Relaxed structures from a DFT study of Ga on N's site in free-standing monolayer h-BN

They can include metastable forms and reference structures, such as a clean host or a free molecule. Learned potentials proposed many of the starting structures, and made any amorphous part.

A slab (B81GaN80), relaxed in r2SCAN+rVV10:
162
Lattice="22.4948 0 0 -11.2474 19.4811 0 0 0 16" pbc="T T F"
Ga -0.032 1.423 6.773
B 1.438 2.27 8.033
N 2.574 1.501 8.475
N 1.338 3.641 8.47
B 2.479 0.074 8.575
N -1.178 3.46 8.581
B 0.055 4.274 8.562
N -10.089 18.895 8.596
B 22.322 0.097 8.688
B 21.242 1.965 8.678
B -2.447 4.237 8.691
B 2.551 4.353 8.746
N -2.465 5.7 8.683
N 0.02 5.723 8.703
B -3.719 6.446 8.731
B -1.228 6.448 8.71
N -3.733 7.9 8.735
N -8.793 16.661 8.706
B -10.051 17.407 8.711
B -7.527 17.358 8.732
N -7.531 18.801 8.721
B 4.987 0.022 8.829
B 3.796 2.197 8.752
N 3.797 3.635 8.818
N 18.773 3.566 8.833
N 17.516 5.744 8.786
B 1.263 6.472 8.813
B 16.265 6.478 8.824
N -1.24 7.9 8.757
N 16.259 7.924 8.794
B -4.984 8.638 8.759
B -2.488 8.63 8.752
B 0.004 8.635 8.825
B 15.009 8.656 8.829
N -4.995 10.089 8.759
N -2.498 10.081 8.78
N 15.001 10.104 8.806
B -6.245 10.824 8.774
B -3.748 10.812 8.774
B -1.252 10.808 8.834
B 13.752 10.834 8.837
N -6.257 12.275 8.766
N -3.757 12.261 8.793
N 13.742 12.283 8.81
B -7.508 13.01 8.773
B -5.007 12.994 8.781
B -2.508 12.982 8.843
B 12.494 13.011 8.847
N -5.016 14.442 8.794
N -7.521 14.463 8.754
N 12.483 14.462 8.813
B -8.774 15.201 8.754
B -6.267 15.175 8.771
B -3.764 15.157 8.847
N -6.276 16.622 8.779
B -5.017 17.331 8.845
N 5.021 1.46 8.894
B 17.519 4.303 8.858
N 2.526 5.783 8.882
N 15.013 5.764 8.898
B 13.763 6.493 8.926
N 1.254 7.918 8.866
N 13.76 7.938 8.89
B 12.51 8.665 8.927
N -0.003 10.083 8.863
N 12.505 10.112 8.899
B 1.244 10.81 8.935
B 11.255 10.837 8.942
N -1.258 12.254 8.868
N 11.249 12.284 8.921
B -0.011 12.977 8.936
N -2.514 14.428 8.875
B -1.264 15.148 8.941
B 11.237 15.185 8.884
N -3.767 16.602 8.88
N 11.226 16.639 8.856
B -2.514 17.318 8.948
N -5.013 18.773 8.885
B 7.491 0.006 8.966
B 9.99 0 9.039
N 7.508 1.449 9.017
N 19.978 1.399 9.045
B 18.742 2.139 9.009
B 6.267 2.177 8.987
N 6.274 3.62 9.025
N 13.759 3.605 9.023
N 16.262 3.594 8.962
B 5.031 4.348 8.965
B 12.51 4.33 9.024
B 15.011 4.322 8.96
N 5.022 5.788 9.022
N 12.513 5.775 8.99
B 3.769 6.503 8.978
B 11.263 6.5 9.014
N 3.759 7.943 9.007
N 11.262 7.945 8.989
B 2.501 8.648 8.952
B 10.012 8.669 9.02
N 2.496 10.092 8.977
N 10.008 10.114 9.004
B 3.745 10.817 9.034
B 8.756 10.834 9.039
N 1.24 12.255 8.969
N 8.752 12.277 9.041
B 2.488 12.977 9.036
B 9.999 13.004 8.984
N -0.014 14.422 8.973
N 9.995 14.451 8.987
B 1.235 15.143 9.043
N -1.264 16.592 8.977
B -0.014 17.312 9.039
B 9.974 17.327 9.025
N -2.509 18.761 8.989
N 10.002 1.444 9.061
N 12.497 1.441 9.087
N 14.993 1.437 9.109
N 17.489 1.43 9.118
B 8.757 2.17 9.054
B 11.252 2.166 9.07
B 13.748 2.162 9.074
B 16.245 2.155 9.064
N 8.765 3.614 9.076
N 11.26 3.61 9.059
B 7.519 4.34 9.067
B 10.013 4.335 9.067
N 7.518 5.783 9.08
N 10.015 5.78 9.058
B 6.268 6.506 9.065
B 8.766 6.504 9.07
N 6.262 7.948 9.075
N 8.763 7.948 9.062
B 5.008 8.664 9.051
B 7.511 8.668 9.072
N 5.002 10.105 9.06
N 7.507 10.111 9.069
B 6.252 10.826 9.075
N 3.741 12.259 9.06
N 6.247 12.267 9.092
B 4.991 12.981 9.1
B 7.496 12.99 9.086
N 2.485 14.421 9.075
N 4.986 14.422 9.141
N 7.491 14.431 9.12
B 3.734 15.142 9.133
B 8.739 15.156 9.082
N 1.234 16.587 9.076
N 8.733 16.597 9.133
B 2.483 17.308 9.132
N -0.01 18.756 9.062
N 2.485 18.753 9.139
N 9.951 18.767 9.052
B 8.692 19.45 9.136
B 1.24 19.477 9.098
B 6.235 15.142 9.161
N 3.731 16.585 9.169
N 6.228 16.582 9.209
B 4.979 17.305 9.203
B 7.475 17.3 9.201
N 4.977 18.749 9.206
N 7.461 18.738 9.227
B 3.733 19.475 9.157
B 6.222 19.47 9.195

A slab (B81GaN80), relaxed in r2SCAN+rVV10:
162
Lattice="22.4948 0 0 -11.2474 19.4811 0 0 0 16" pbc="T T F"
N -7.491 14.433 6.843
N -4.984 14.423 6.823
B -6.234 15.143 6.806
B -3.732 15.143 6.844
N -8.733 16.599 6.842
N -6.227 16.584 6.772
N -3.73 16.586 6.826
B -7.474 17.302 6.781
B -4.978 17.307 6.793
N -7.459 18.741 6.767
N -4.976 18.751 6.806
B -6.221 19.472 6.812
N 5.007 1.431 6.897
N 7.502 1.438 6.918
N 9.998 1.442 6.945
N 14.978 5.784 6.938
B 13.73 6.505 6.938
B 16.228 6.507 6.948
N 13.732 7.949 6.932
N 16.234 7.949 6.924
B 14.984 8.669 6.917
B 17.488 8.665 6.944
N -5.001 10.105 6.916
N 14.989 10.112 6.904
B -6.251 10.827 6.891
B -3.744 10.817 6.941
B 13.74 10.835 6.936
N -6.246 12.268 6.864
N -3.739 12.26 6.902
N 13.744 12.279 6.929
B -7.496 12.991 6.876
B -4.989 12.981 6.859
B -2.487 12.978 6.934
N -2.483 14.422 6.899
B -1.233 15.144 6.945
B -8.739 15.158 6.89
N -1.233 16.588 6.927
B -2.482 17.31 6.875
N -9.951 18.77 6.932
N -2.484 18.754 6.884
B -8.692 19.452 6.855
B -3.732 19.476 6.866
B -1.239 19.479 6.931
B 12.505 0.001 6.999
N 2.517 1.401 6.955
N 12.493 1.445 6.978
N 14.987 1.45 7.032
B 3.753 2.14 7
B 6.251 2.156 6.956
B 8.748 2.163 6.954
B 11.244 2.167 6.962
B 13.738 2.171 6.987
N 8.737 3.606 6.998
N 11.236 3.612 6.965
N 13.731 3.615 6.958
N 16.222 3.621 7.007
B 9.985 4.332 6.993
B 12.483 4.337 6.957
B 14.977 4.341 6.962
N 9.983 5.776 7.019
N 12.481 5.781 6.954
N 17.474 5.789 6.999
B 11.232 6.502 6.991
B 18.726 6.505 7.042
N -3.758 7.944 7.003
N 11.234 7.947 7.008
B 12.484 8.67 6.972
N -2.495 10.093 7.012
N 12.488 10.115 6.982
N -1.238 12.255 7.01
B 12.497 13.006 6.999
N 0.015 14.423 7.017
N 12.501 14.453 6.994
N 1.265 16.593 7.04
B -9.973 17.33 6.956
B 0.015 17.313 6.977
N 0.011 18.757 6.966
B 15.004 0.008 7.083
B 16.228 2.178 7.059
N 6.234 3.596 7.056
B 7.484 4.323 7.056
B 17.464 4.349 7.064
N -2.525 5.784 7.146
N 7.483 5.766 7.113
B 8.733 6.495 7.082
N -1.254 7.919 7.149
N 8.736 7.94 7.116
B -2.501 8.65 7.054
B 9.986 8.667 7.075
N 0.003 10.084 7.138
N 9.991 10.114 7.105
B -1.243 10.811 7.054
B 11.241 10.839 7.054
N 1.26 12.256 7.13
N 11.247 12.286 7.077
B 0.012 12.978 7.052
N 2.515 14.429 7.135
B 1.265 15.149 7.064
B 11.259 15.188 7.108
N 11.27 16.642 7.131
B 2.514 17.319 7.083
N 2.509 18.763 7.054
B 17.508 0.024 7.216
N 17.473 1.462 7.157
N 3.723 3.568 7.177
N 18.699 3.636 7.218
B 4.976 4.304 7.155
N 4.979 5.745 7.224
B -1.263 6.473 7.21
B 6.23 6.48 7.186
N 6.237 7.926 7.216
B -0.003 8.637 7.184
B 7.487 8.658 7.181
N 2.499 10.082 7.227
N 7.495 10.106 7.208
B 1.253 10.809 7.167
B 3.749 10.814 7.236
B 6.247 10.826 7.241
B 8.745 10.836 7.176
N 3.758 12.263 7.218
N 8.754 12.285 7.209
B 2.509 12.983 7.163
B 5.008 12.995 7.236
B 7.509 13.012 7.246
B 10.003 13.013 7.163
N 5.018 14.443 7.226
N 10.014 14.464 7.196
B 3.765 15.158 7.173
N 3.768 16.603 7.152
N 6.277 16.624 7.249
B 5.018 17.332 7.192
N 5.013 18.774 7.164
B 0.176 0.1 7.309
B 1.251 1.965 7.321
B 18.7 2.199 7.291
B 2.448 4.238 7.319
B 19.944 4.355 7.289
N -0.02 5.724 7.317
N 2.465 5.701 7.327
B 1.228 6.449 7.303
B 3.72 6.448 7.279
N 1.24 7.901 7.254
N 3.733 7.902 7.275
B 2.489 8.632 7.256
B 4.984 8.64 7.25
N 4.996 10.091 7.252
N 6.259 12.277 7.252
N 7.523 14.465 7.265
B 6.269 15.177 7.251
B 8.776 15.203 7.258
N 8.796 16.663 7.303
B 7.529 17.36 7.291
B 10.053 17.41 7.288
N 7.532 18.803 7.31
B 20.018 0.076 7.448
N 1.178 3.46 7.428
N 10.092 18.898 7.407
B -0.054 4.274 7.461
N 19.923 1.502 7.562
N -1.337 3.644 7.568
B 21.062 2.27 7.999
Ga 0.049 1.404 9.233

A slab (B81GaN80), relaxed in r2SCAN+rVV10:
162
Lattice="22.4948 0 0 -11.2474 19.4811 0 0 0 16" pbc="T T F"
B 22.37 0.154 6.719
N 14.996 1.437 6.744
N 17.495 1.429 6.736
N 19.997 1.405 6.736
B 21.317 1.98 6.722
B 18.752 2.14 6.739
B 16.249 2.155 6.736
N 13.758 3.606 6.747
N 16.263 3.597 6.73
N 18.778 3.574 6.732
B 15.012 4.323 6.735
B 17.522 4.307 6.73
N 17.52 5.748 6.731
N 15.013 5.766 6.73
B -3.714 6.449 6.749
B 13.762 6.494 6.736
B 16.267 6.481 6.728
N -3.73 7.902 6.749
N 13.76 7.939 6.729
N 16.261 7.926 6.729
B -4.981 8.64 6.739
B 12.509 8.665 6.735
B 15.01 8.658 6.727
N -4.993 10.091 6.744
N 10.006 10.112 6.745
N 12.505 10.112 6.725
N 15.003 10.105 6.727
B -6.243 10.826 6.737
B 11.255 10.836 6.728
B 13.753 10.835 6.724
N -6.255 12.276 6.744
N 8.752 12.276 6.735
N 11.251 12.283 6.718
N 13.745 12.284 6.725
B -7.505 13.012 6.739
B 7.497 12.99 6.742
B 10 13.003 6.721
B 12.497 13.012 6.721
N 7.493 14.432 6.73
N 9.997 14.451 6.715
N 12.489 14.463 6.725
B 6.237 15.143 6.739
B -8.769 15.204 6.747
B 8.74 15.159 6.722
B 11.241 15.185 6.72
N 6.231 16.584 6.732
N 8.735 16.601 6.724
N 11.234 16.64 6.724
B 4.982 17.307 6.742
B 7.476 17.302 6.727
B 9.98 17.334 6.729
N 4.981 18.75 6.739
N 7.466 18.741 6.727
N 9.965 18.779 6.729
B 3.736 19.475 6.749
B 6.225 19.469 6.734
B 8.699 19.453 6.731
B 9.991 0.002 6.808
B 12.488 -0.002 6.774
N 9.999 1.446 6.808
N 12.497 1.442 6.769
B 8.752 2.17 6.841
B 11.25 2.167 6.785
B 13.748 2.162 6.753
N -1.163 3.465 6.808
N 8.759 3.614 6.84
N 11.257 3.611 6.78
B -2.436 4.242 6.765
B 10.008 4.335 6.804
B 12.508 4.33 6.759
N -2.46 5.703 6.773
N 10.011 5.779 6.795
N 12.511 5.775 6.751
B -1.224 6.449 6.811
B 8.761 6.501 6.818
B 11.261 6.499 6.766
N -1.238 7.901 6.793
N 6.26 7.943 6.846
N 8.76 7.945 6.795
N 11.26 7.944 6.753
B -2.486 8.632 6.768
B 0.005 8.636 6.822
B 5.006 8.659 6.847
B 7.508 8.665 6.806
B 10.009 8.667 6.764
N -2.497 10.082 6.77
N -0.001 10.084 6.807
N 2.498 10.091 6.828
N 5.002 10.101 6.813
N 7.505 10.108 6.779
B -3.746 10.814 6.759
B -1.251 10.809 6.788
B 1.246 10.81 6.813
B 3.747 10.816 6.811
B 6.251 10.824 6.785
B 8.754 10.832 6.752
N -3.756 12.262 6.765
N -1.257 12.256 6.788
N 1.242 12.255 6.801
N 3.743 12.259 6.79
N 6.248 12.266 6.763
B -5.005 12.995 6.759
B -2.507 12.983 6.779
B -0.008 12.979 6.795
B 2.491 12.978 6.792
B 4.993 12.981 6.769
N -5.015 14.443 6.77
N -2.512 14.429 6.787
N -0.012 14.424 6.793
N 2.488 14.422 6.781
N 4.988 14.423 6.755
N -7.518 14.464 6.75
B -1.262 15.149 6.794
B 1.238 15.145 6.787
B 3.737 15.143 6.765
B -6.265 15.177 6.769
B -3.762 15.158 6.786
N -6.274 16.623 6.793
N -3.765 16.603 6.804
N -1.263 16.594 6.799
N 1.237 16.589 6.782
N 3.734 16.587 6.756
N -8.789 16.664 6.773
B -5.016 17.332 6.82
B -2.512 17.32 6.81
B -0.012 17.314 6.791
B 2.486 17.31 6.768
B -10.042 17.414 6.762
B -7.524 17.361 6.81
N -2.509 18.764 6.823
N -0.009 18.758 6.79
N 2.488 18.754 6.762
N -10.078 18.906 6.807
B 4.984 0.021 6.919
B 7.49 0.008 6.855
N 7.501 1.451 6.875
B 6.256 2.176 6.937
B 7.512 4.338 6.886
N 0.02 5.724 6.894
N 7.513 5.781 6.866
B 1.261 6.471 6.922
B 3.763 6.495 6.941
B 6.263 6.501 6.889
N 1.255 7.917 6.868
N 3.757 7.936 6.881
B 2.502 8.647 6.86
N -7.53 18.801 6.892
N -5.013 18.774 6.863
B 2.472 0.068 6.998
N 5.005 1.46 6.981
N 6.265 3.618 6.954
B 0.045 4.271 6.999
B 5.019 4.341 7.018
N 2.517 5.769 6.983
N 5.016 5.781 6.956
B 3.766 2.183 7.125
N 3.777 3.624 7.14
B 2.524 4.334 7.126
N 2.519 1.471 7.277
N 1.284 3.611 7.278
B 1.332 2.212 7.692
Ga -0.017 1.418 9.285

A slab (B81GaN80, net moment 2 μB), relaxed in r2SCAN+rVV10:
162
Lattice="22.4948 0 0 -11.2474 19.4811 0 0 0 16" pbc="T T F"
N 17.496 1.425 6.843
N 4.986 14.422 6.845
N 7.491 14.433 6.846
B 6.234 15.143 6.833
N 3.73 16.584 6.837
N 6.226 16.581 6.814
N 8.733 16.604 6.838
B 4.979 17.305 6.819
B 7.471 17.301 6.809
N 4.975 18.747 6.816
N 7.455 18.734 6.792
N 2.485 18.753 6.846
B 8.692 19.448 6.815
B 3.734 19.473 6.836
B 6.222 19.465 6.812
B 7.493 0.006 6.937
B 9.992 0.001 6.892
N 7.506 1.45 6.921
N 10.001 1.445 6.883
N 12.498 1.441 6.862
N 14.996 1.436 6.851
N 19.995 1.393 6.857
B 21.338 1.953 6.948
B 18.76 2.131 6.88
B 6.264 2.176 6.948
B 8.757 2.17 6.895
B 11.252 2.166 6.872
B 13.75 2.161 6.864
B 16.252 2.151 6.864
N 6.268 3.618 6.937
N 8.762 3.614 6.886
N 11.259 3.61 6.875
N 13.759 3.605 6.883
N 16.263 3.594 6.902
N 18.776 3.57 6.945
B 7.517 4.339 6.902
B 10.012 4.335 6.88
B 12.511 4.33 6.886
B 15.013 4.321 6.906
B 17.523 4.303 6.94
N 5.018 5.784 6.939
N 7.515 5.782 6.892
N 10.013 5.779 6.883
N 12.512 5.774 6.903
N 15.013 5.765 6.935
B 6.266 6.505 6.904
B 8.764 6.503 6.884
B 11.263 6.5 6.897
B 13.763 6.493 6.929
N 3.758 7.94 6.926
N 6.261 7.946 6.889
N 8.761 7.946 6.883
N 11.26 7.944 6.909
N 13.759 7.938 6.949
B 2.502 8.651 6.941
B 5.008 8.663 6.899
B 7.511 8.668 6.88
B 10.011 8.669 6.896
B 12.51 8.666 6.935
N 2.497 10.093 6.923
N 5.002 10.103 6.885
N 7.506 10.11 6.874
N 10.007 10.113 6.9
N 12.504 10.112 6.948
B 1.245 10.812 6.934
B 3.747 10.818 6.895
B 6.252 10.827 6.872
B 8.755 10.834 6.884
B 11.255 10.838 6.927
N 1.24 12.255 6.917
N 3.742 12.259 6.88
N 6.247 12.268 6.861
N 8.751 12.278 6.879
N 11.249 12.284 6.932
B -0.01 12.978 6.927
B 2.49 12.978 6.89
B 4.992 12.981 6.861
B 7.497 12.992 6.861
B 9.999 13.006 6.902
N -0.013 14.423 6.913
N 2.485 14.421 6.874
N 9.995 14.452 6.898
B -1.263 15.148 6.926
B 1.236 15.144 6.886
B 3.735 15.142 6.85
B 8.739 15.163 6.86
B 11.238 15.189 6.938
N -1.263 16.592 6.914
N 1.234 16.588 6.873
N 11.23 16.64 6.944
B -2.512 17.318 6.93
B -0.013 17.313 6.888
B 2.484 17.309 6.851
B 9.976 17.346 6.878
N -2.508 18.762 6.918
N -0.01 18.757 6.878
N 9.954 18.784 6.854
B 1.241 19.478 6.861
B 4.99 0.015 7.006
B 22.357 0.188 6.951
N 5.013 1.458 6.996
N -1.17 3.472 7.045
B -2.441 4.238 7.004
B 5.026 4.345 6.975
N -2.463 5.704 7.015
N 0.015 5.735 7.04
N 17.518 5.746 6.973
N 2.519 5.777 7
B -3.718 6.449 6.996
B -1.234 6.457 7.015
B 1.258 6.478 7.01
B 3.767 6.502 6.952
B 16.267 6.479 6.964
N -3.733 7.903 6.998
N -1.242 7.907 6.996
N 1.254 7.921 6.976
N 16.26 7.925 6.981
B -4.984 8.64 6.992
B -2.491 8.635 6.994
B 0.002 8.64 6.978
B 15.009 8.657 6.972
N -4.995 10.09 6.994
N -2.5 10.083 6.984
N -0.003 10.085 6.96
N 15.001 10.104 6.984
B -6.245 10.825 6.992
B -3.749 10.814 6.987
B -1.253 10.81 6.966
B 13.752 10.835 6.972
N -6.256 12.275 6.994
N -3.757 12.261 6.98
N -1.259 12.255 6.952
N 13.743 12.283 6.981
B -7.507 13.01 6.993
B -5.007 12.992 6.987
B -2.508 12.982 6.961
B 12.495 13.013 6.962
N -5.014 14.439 6.984
N -2.513 14.428 6.951
N -7.519 14.462 6.999
N 12.486 14.463 6.972
B -8.772 15.201 6.997
B -6.265 15.171 6.994
B -3.762 15.155 6.965
N -6.271 16.617 6.996
N -3.764 16.6 6.958
N -8.789 16.66 7.017
B -7.522 17.348 7.015
B -5.014 17.327 6.976
B -10.048 17.413 7.006
N -7.522 18.791 7.038
N -5.01 18.771 6.973
N -10.075 18.897 7.048
B 2.476 0.04 7.11
B 3.784 2.189 7.082
N 3.781 3.626 7.062
B 0.023 4.288 7.112
B 2.538 4.347 7.086
N 2.535 1.474 7.222
N 1.294 3.623 7.228
B 1.382 2.24 7.511
Ga 0.047 1.435 9.208

A slab (B81GaN80, charge +1, net moment 1 μB), relaxed in r2SCAN+rVV10:
162
Lattice="22.4948 0 0 -11.2474 19.4811 0 0 0 16" pbc="T T F"
B 12.49 -0.001 6.838
N 12.497 1.443 6.843
N 14.994 1.44 6.832
N 17.492 1.434 6.845
B 13.744 2.165 6.846
B 4.994 12.981 6.847
N 4.991 14.425 6.825
N 7.494 14.43 6.84
B 3.739 15.144 6.826
B 6.238 15.141 6.82
N 1.24 16.591 6.847
N 3.739 16.589 6.809
N 6.236 16.586 6.802
B 2.488 17.312 6.822
B 4.983 17.308 6.799
B 7.478 17.299 6.816
N 7.474 18.746 6.814
N 2.491 18.756 6.819
N 4.985 18.753 6.798
B 3.735 19.478 6.813
B 6.223 19.472 6.813
B 7.498 0.006 6.939
B 9.995 0.001 6.879
N 7.505 1.449 6.927
N 10.001 1.445 6.873
N 19.988 1.413 6.909
B 8.758 2.171 6.894
B 11.25 2.167 6.859
B 16.238 2.161 6.855
B 18.729 2.153 6.902
N 8.759 3.613 6.889
N 11.255 3.61 6.866
N 13.754 3.607 6.868
N 16.255 3.601 6.894
B 7.517 4.339 6.911
B 10.009 4.335 6.877
B 12.504 4.332 6.874
B 15.001 4.328 6.894
B 17.502 4.319 6.944
N 7.512 5.78 6.9
N 10.009 5.778 6.881
N 12.507 5.775 6.891
N 15.006 5.769 6.922
B 6.267 6.505 6.914
B 8.762 6.502 6.886
B 11.258 6.499 6.89
B 13.755 6.495 6.915
N 3.758 7.94 6.935
N 6.259 7.944 6.894
N 8.758 7.944 6.883
N 11.257 7.942 6.901
N 13.755 7.938 6.934
B 2.504 8.656 6.948
B 5.009 8.664 6.902
B 7.509 8.665 6.882
B 10.007 8.665 6.892
B 12.505 8.663 6.923
N 2.499 10.095 6.92
N 5.002 10.103 6.883
N 7.504 10.107 6.874
N 10.004 10.108 6.896
N 12.502 10.108 6.936
B 1.247 10.816 6.93
B 3.749 10.82 6.889
B 6.252 10.824 6.869
B 8.754 10.827 6.881
B 11.253 10.829 6.919
N 1.244 12.258 6.906
N 3.745 12.261 6.867
N 6.248 12.266 6.853
N 8.751 12.272 6.877
N 11.249 12.276 6.928
B -0.007 12.981 6.918
B 2.493 12.981 6.873
B 7.497 12.985 6.855
B 9.999 12.992 6.901
N -2.509 14.429 6.948
N -0.009 14.425 6.898
N 2.491 14.424 6.851
N 9.996 14.442 6.901
B -1.258 15.149 6.915
B 1.24 15.146 6.864
B 8.74 15.147 6.862
B 11.242 15.161 6.949
N -1.259 16.594 6.9
N 8.738 16.596 6.851
B -2.507 17.318 6.922
B -0.009 17.314 6.867
B 9.979 17.308 6.905
N -2.505 18.762 6.911
N -0.006 18.758 6.857
N 9.968 18.768 6.911
B 8.699 19.453 6.866
B 5.001 0.013 7.032
B 22.402 0.04 7.038
N 5.014 1.455 7.028
B 21.235 2.064 7.038
B 6.269 2.176 6.966
N 6.266 3.617 6.954
N 18.763 3.584 6.966
B 5.029 4.347 6.999
B 20.017 4.281 7.04
N -2.477 5.725 7.042
N 2.517 5.78 7.033
N 5.015 5.782 6.957
N 17.509 5.756 6.975
B -3.735 6.469 7.008
B -1.24 6.473 7.042
B 1.262 6.489 7.038
B 3.77 6.506 6.971
B 16.254 6.488 6.956
N -3.739 7.913 7.006
N -1.244 7.912 7.013
N 1.254 7.924 6.991
N 16.254 7.929 6.973
B -4.992 8.648 6.992
B -2.495 8.644 7.004
B 0.002 8.648 6.99
B 15.003 8.658 6.96
N -4.997 10.093 6.994
N -2.5 10.087 6.99
N -0.002 10.088 6.963
N 14.999 10.103 6.973
B -6.247 10.823 6.988
B -3.75 10.817 6.99
B -1.252 10.814 6.969
B 13.75 10.828 6.962
N -6.254 12.272 6.994
N -3.755 12.262 6.983
N -1.256 12.258 6.951
N 13.744 12.276 6.975
B -7.504 12.999 6.992
B -5.004 12.99 6.989
B -2.505 12.984 6.961
B 12.496 12.997 6.96
N -5.011 14.437 6.988
N 12.49 14.45 6.978
N -7.514 14.451 7.005
B -8.763 15.176 7.008
B -6.259 15.163 7.001
B -3.758 15.154 6.965
N -8.778 16.639 7.041
N -6.267 16.612 7.008
N -3.761 16.6 6.957
N 11.235 16.622 6.97
B -7.512 17.335 7.039
B -5.007 17.324 6.984
B 12.466 17.359 7.04
N -5.008 18.769 6.983
B 3.795 2.19 7.127
N -1.196 3.508 7.113
N 3.778 3.624 7.102
B 2.544 4.357 7.13
N 0.011 5.742 7.078
N -7.518 18.785 7.074
N -10.056 18.856 7.112
B 2.499 0.032 7.165
B 0.027 4.313 7.168
N 2.538 1.466 7.287
N 1.289 3.63 7.29
B 1.407 2.255 7.577
Ga 0.023 1.459 9.202

A slab (B81GaN80, charge +1, net moment 1 μB), relaxed in r2SCAN+rVV10:
162
Lattice="22.4948 0 0 -11.2474 19.4811 0 0 0 16" pbc="T T F"
B 2.513 0.003 6.845
B 5.004 0.004 6.822
B 7.5 0.004 6.813
B 9.997 0.003 6.807
B 12.495 0.002 6.804
B 14.993 0.002 6.807
B 17.488 0.002 6.819
B -0.034 0.087 6.794
N 7.494 1.447 6.831
N 9.996 1.446 6.813
N 12.498 1.445 6.802
N 15.001 1.445 6.798
N 17.506 1.443 6.803
N 20.021 1.433 6.807
B 21.259 2.122 6.766
B 8.749 2.169 6.827
B 11.248 2.168 6.808
B 13.747 2.167 6.797
B 16.247 2.166 6.793
B 18.748 2.165 6.794
N -1.214 3.548 6.782
N 8.747 3.61 6.837
N 11.248 3.61 6.811
N 13.75 3.609 6.793
N 16.253 3.606 6.781
N 18.758 3.596 6.772
B 10 4.333 6.825
B 12.498 4.332 6.801
B 14.997 4.331 6.785
B 17.498 4.327 6.773
B 20.006 4.303 6.772
N -2.487 5.744 6.779
N 0 5.753 6.845
N 9.998 5.775 6.828
N 12.499 5.775 6.803
N 15 5.772 6.783
N 17.502 5.764 6.771
B -3.743 6.481 6.774
B -1.249 6.484 6.802
B 8.75 6.498 6.843
B 11.249 6.498 6.816
B 13.748 6.496 6.794
B 16.248 6.493 6.777
N -3.745 7.924 6.779
N -1.249 7.922 6.8
N 1.248 7.924 6.848
N 8.749 7.94 6.842
N 11.248 7.941 6.819
N 13.748 7.939 6.796
N 16.248 7.934 6.781
B -4.997 8.654 6.78
B -2.499 8.651 6.788
B -0.001 8.651 6.821
B 7.499 8.661 6.85
B 9.999 8.662 6.83
B 12.498 8.662 6.808
B 14.997 8.66 6.789
N -4.999 10.098 6.784
N -2.5 10.094 6.792
N -0.001 10.093 6.816
N 2.498 10.095 6.84
N 7.499 10.104 6.846
N 9.998 10.107 6.832
N 12.497 10.107 6.812
N 14.996 10.104 6.793
B -6.25 10.824 6.789
B -3.75 10.82 6.788
B -1.251 10.818 6.802
B 1.248 10.819 6.825
B 3.748 10.821 6.842
B 6.249 10.824 6.847
B 8.749 10.827 6.84
B 11.248 10.828 6.824
B 13.746 10.827 6.803
N -6.253 12.271 6.79
N -3.753 12.264 6.789
N -1.252 12.262 6.802
N 1.248 12.262 6.82
N 3.749 12.264 6.836
N 6.25 12.269 6.844
N 8.75 12.274 6.842
N 11.247 12.276 6.828
N 13.743 12.275 6.806
B -7.503 12.995 6.796
B -5.002 12.988 6.788
B -2.502 12.986 6.794
B -0.002 12.985 6.809
B 2.498 12.985 6.826
B 4.998 12.987 6.839
B 7.499 12.992 6.845
B 9.998 12.994 6.838
B 12.495 12.995 6.818
N -7.509 14.445 6.794
N -5.005 14.434 6.786
N -2.504 14.43 6.793
N -0.003 14.429 6.807
N 2.499 14.43 6.822
N 5 14.432 6.837
N 7.503 14.44 6.848
N 9.999 14.446 6.845
N 12.492 14.448 6.822
B -8.757 15.167 6.806
B -6.253 15.155 6.785
B -3.752 15.152 6.788
B -1.252 15.151 6.799
B 1.248 15.151 6.813
B 3.747 15.151 6.827
B 6.247 15.153 6.842
B 11.245 15.163 6.836
N -8.766 16.628 6.807
N -6.257 16.603 6.781
N -3.755 16.598 6.789
N -1.253 16.596 6.8
N 1.248 16.596 6.81
N 3.749 16.596 6.823
N 6.25 16.599 6.841
N 11.245 16.624 6.844
B -10.015 17.344 6.827
B -7.501 17.321 6.787
B -5.001 17.319 6.788
B -2.501 17.318 6.797
B -0.002 17.317 6.804
B 2.497 17.317 6.813
B 4.996 17.317 6.827
B 7.494 17.317 6.846
N -10.031 18.837 6.833
N -7.504 18.769 6.797
N -5.004 18.765 6.805
N -2.503 18.763 6.804
N -0.002 18.762 6.804
N 2.499 18.761 6.808
N 4.999 18.762 6.818
N 7.497 18.763 6.836
B 8.728 19.477 6.83
N 4.989 1.446 6.869
B 3.756 2.174 6.932
B 6.251 2.17 6.86
N 6.245 3.609 6.881
B 0.003 4.322 6.872
B 2.494 4.317 6.945
B 5.003 4.333 6.91
B 7.501 4.333 6.859
N 2.492 5.753 6.9
N 4.996 5.769 6.895
N 7.498 5.774 6.861
B 1.249 6.487 6.867
B 3.747 6.488 6.888
B 6.251 6.496 6.872
N 3.746 7.928 6.868
N 6.248 7.936 6.862
B 2.499 8.653 6.852
B 4.998 8.656 6.86
N 4.998 10.099 6.85
B 8.75 15.162 6.851
N 8.756 16.617 6.857
B 10 17.338 6.856
N 10.006 18.809 6.854
N 2.478 1.438 6.986
N 1.227 3.575 6.991
N 3.743 3.603 6.955
B 1.223 2.151 7.147
Ga 1.349 0.958 9.234
